Relaxed point defects in La12Ni6Ge (Im-3)

Each is one defect in a periodic cell, named by the atoms that it adds and removes. Nearby atoms may have rearranged, and its site needn't be the most stable one. Unless it was free, the lattice is the bulk crystal's, which may come from another functional.

One interstitial H atom (Ge2HLa24Ni12), relaxed in r2SCAN with the lattice free:
39
Lattice="-10.1574 0.068 0.068 0.068 -10.1574 0.068 -0.068 -0.068 10.1574" pbc="T T T"
Ni -5.11 -8.866 0.122
La -1.677 -7.023 0.113
La -1.873 -3.144 0.077
Ni -5.03 -1.294 0.052
Ge -10.149 0.055 0.091
Ni -6.334 -5.082 0.171
Ni -10.118 -5.131 1.396
La -3.212 -0.093 1.786
La -5.119 -3.366 1.995
La -7.058 -0.048 1.957
La -4.995 -6.985 2.051
H -7.589 -7.611 2.651
La -0.026 -8.305 3.182
La -10.127 -1.699 3.238
La -8.189 -5.016 3.277
La -1.878 -5.04 3.379
Ni -5.06 -10.09 3.906
La -3.344 -8.267 5.12
Ge -5.097 -5.119 5.142
Ni -0.059 -3.838 5.113
La -3.216 -1.988 5.089
Ni -1.34 -0.052 5.142
Ni -8.912 0.017 5.062
La -6.963 -8.21 5.245
Ni -10.069 -6.356 5.18
La -6.86 -1.899 5.222
Ni -5.127 -0.081 6.423
La -8.245 -5.141 6.896
La -0.071 -8.476 7.028
La -1.967 -5.173 7.024
La -10.163 -1.894 7.117
La -5.151 -3.238 8.273
La -3.123 -10.185 8.367
La -5.018 -6.882 8.362
La -7.002 -10.149 8.563
Ni -0.03 -5.119 8.899
La -8.283 -7.08 10.214
Ni -3.817 -5.148 10.18
La -8.454 -3.233 10.169
